Relaxed structures from a DFT study of the aqueous cleavage of the Ge-Ge bond of Ge(GeH3)(OH)2-GeH3 (a cluster model of germanium) by water (helped by HF); 3 further explicit waters

They can include metastable forms and fragments. Learned potentials proposed many of the starting structures.

The reactants' complex (1 F, 3 Ge, 17 H and 6 O atoms, singlet), relaxed in B3LYP-D4 in a continuum of water:
27
pbc="F F F"
O -0.295 -1.05 -1.141
Ge 1.318 -0.318 -0.644
O 0.861 1.132 0.384
Ge 2.428 0.637 -2.597
Ge 2.335 -2.038 0.764
O -0.088 0.086 2.75
F -1.645 0.908 -2.572
O -1.376 2.239 -0.618
O -3.231 1.149 1.01
O -1.838 -1.215 1.074
H -0.778 -0.457 -1.756
H -0.522 1.901 -0.225
H 3.825 1.135 -2.187
H 1.594 1.814 -3.134
H 2.565 -0.445 -3.683
H 3.304 -1.369 1.755
H 3.108 -3.032 -0.12
H 1.231 -2.782 1.537
H 0.559 -0.52 3.143
H -0.723 -0.493 2.265
H -1.539 1.527 -1.716
H -3.236 1.511 1.909
H 0.582 0.833 1.285
H -2.814 0.257 1.092
H -2.082 1.925 0.012
H -2.23 -2.094 1.185
H -1.313 -1.242 0.229

The products' complex (1 F, 3 Ge, 17 H and 6 O atoms, singlet), relaxed in B3LYP-D4 in a continuum of water:
27
pbc="F F F"
O -0.085 -0.269 1.909
Ge 0.032 1.342 1.122
O 1.023 2.139 2.396
Ge -2.053 2.449 0.486
Ge -1.419 0.113 -2.961
O 2.33 -1.43 2.448
F 1.106 -2.75 -1.178
O 2.597 -1.167 -0.226
O 1.208 1.142 -0.26
O -1.118 -2.188 0.289
H -0.504 -0.952 1.319
H 1.085 3.099 2.265
H -1.901 2.942 -0.958
H -2.255 3.622 1.458
H -3.185 1.423 0.614
H -0.97 -1.262 -3.483
H -0.2 1.052 -2.884
H -2.459 0.721 -3.917
H 2.615 -1.351 0.753
H 1.429 -1.026 2.367
H -0.36 -2.433 -0.288
H 1.788 -2.044 -0.758
H 2.129 -0.29 -0.289
H 0.774 1.25 -1.124
H 2.177 -2.333 2.768
H -2.034 -0.037 -1.561
H -1.752 -1.763 -0.31

An intermediate (1 F, 3 Ge, 17 H and 6 O atoms, singlet), relaxed in B3LYP-D4 in a continuum of water:
27
pbc="F F F"
O 2.67 0.187 0.654
Ge 1.319 -0.662 -0.202
O 0.481 0.794 -0.852
Ge 1.929 -2.421 -1.779
Ge -2.187 -0.308 -2.457
O -2.321 -0.486 1.149
F -2.308 1.768 1.839
O 0.181 -1.183 1.129
O 1.791 2.029 2.464
O -0.159 2.567 0.893
H 3.38 -0.418 0.925
H -1.05 2.272 1.314
H 0.623 -3.112 -2.188
H 2.612 -1.731 -2.966
H 2.881 -3.377 -1.049
H -3.3 0.402 -3.353
H -2.284 -1.722 -3.193
H -3.239 -0.726 -1.304
H -2.647 -0.542 0.217
H -0.306 0.528 -1.428
H -2.337 0.601 1.477
H -1.351 -0.784 1.126
H 0.317 -2.103 1.411
H 2.224 1.358 1.876
H 2.434 2.749 2.56
H 0.056 1.889 0.153
H 0.591 2.43 1.584

An intermediate (1 F, 3 Ge, 17 H and 6 O atoms, singlet), relaxed in B3LYP-D4 in a continuum of water:
27
pbc="F F F"
O 2.081 -1.265 1.522
Ge 0.315 -1.182 1.451
O -0.093 -1.815 -0.206
Ge -0.942 -2.087 3.333
Ge -2.715 1.087 -0.364
O 1.679 1.981 -0.05
F 3.187 -0.145 -0.612
O -0.039 0.665 1.27
O 0.249 1.657 -2.456
O 1.376 -0.7 -2.066
H 2.533 -0.861 0.733
H 2.242 -0.456 -1.45
H -2.414 -1.811 3.009
H -0.625 -3.585 3.394
H -0.463 -1.331 4.576
H -3.586 -0.181 -0.76
H -3.924 2.092 -0.147
H -2.408 1.535 -1.872
H 2.37 1.296 -0.229
H -1.048 -1.786 -0.391
H 1.22 2.08 -0.913
H 0.683 1.217 0.743
H -0.976 0.855 0.79
H 0.332 2.093 -3.319
H -0.711 1.637 -2.256
H 0.747 -1.166 -1.428
H 0.933 0.175 -2.298

An intermediate (1 F, 3 Ge, 17 H and 6 O atoms, singlet), relaxed in B3LYP-D4 in a continuum of water:
27
pbc="F F F"
O -1.176 0.899 -2.028
Ge -1.049 -0.43 0.078
O -0.235 1.082 0.693
Ge 0.486 -1.898 -1.142
Ge -3.479 -0.238 -0.117
O 1.548 -1.686 2.657
F -0.975 -1.372 1.715
O 0.987 0.986 3.164
O 1.315 1.464 -2.962
O 2.249 1.359 -0.409
H -0.286 1.129 -2.404
H 0.066 1.005 1.633
H 1.889 -1.735 -0.527
H 0.528 -1.566 -2.642
H 0.013 -3.351 -0.944
H -3.95 -1.082 -1.315
H -4.14 -0.754 1.175
H -3.85 1.238 -0.345
H 2.118 -1.742 1.874
H 0.635 -1.716 2.294
H 0.437 1.012 3.961
H 1.292 0.051 3.096
H -1.605 1.751 -1.86
H 1.41 2.369 -3.295
H 1.755 1.466 -2.073
H 1.352 1.267 0.004
H 2.663 0.492 -0.283
